Relaxed crystal structures

AgCuGa2Te2Se2 (C2), relaxed in r2SCAN+rVV10:
{"group": "C2", "cell": {"a": 8.38, "b": 11.56, "c": 5.911, "beta": 134.21}, "sites": [["Ag", "2a", 0, 0, 0], ["Cu", "2b", 0, 0.7792, 0.5], ["Ga", "2a", 0, 0.5096, 0], ["Ga", "2b", 0, 0.2717, 0.5], ["Te", "4c", 0.2378, 0.6477, 0.9853], ["Se", "4c", 0.2315, 0.3855, 0.466]]}

AgCuGa2Te2S2 (C2), relaxed in r2SCAN+rVV10:
{"group": "C2", "cell": {"a": 8.131, "b": 11.267, "c": 5.714, "beta": 133.28}, "sites": [["Ag", "2a", 0, 0, 0], ["Cu", "2b", 0, 0.81, 0.5], ["Ga", "2a", 0, 0.5219, 0], ["Ga", "2b", 0, 0.2905, 0.5], ["Te", "4c", 0.2385, 0.6647, 0.9788], ["S", "4c", 0.2209, 0.4019, 0.4535]]}

AgCuAl2Te2Se2 (C2), relaxed in r2SCAN+rVV10:
{"group": "C2", "cell": {"a": 8.393, "b": 11.502, "c": 5.931, "beta": 134.31}, "sites": [["Ag", "2a", 0, 0, 0], ["Cu", "2b", 0, 0.7761, 0.5], ["Al", "2a", 0, 0.5056, 0], ["Al", "2b", 0, 0.2731, 0.5], ["Te", "4c", 0.238, 0.6463, 0.9911], ["Se", "4c", 0.2276, 0.3837, 0.4627]]}

AgCuIn2Te2Se2 (C2), relaxed in r2SCAN+rVV10:
{"group": "C2", "cell": {"a": 8.601, "b": 12.203, "c": 6.131, "beta": 134.63}, "sites": [["Ag", "2a", 0, 0, 0], ["Cu", "2b", 0, 0.2774, 0.5], ["In", "2a", 0, 0.5085, 0], ["In", "2b", 0, 0.7693, 0.5], ["Te", "4c", 0.2244, 0.1469, 0.961], ["Se", "4c", 0.2337, 0.384, 0.4908]]}
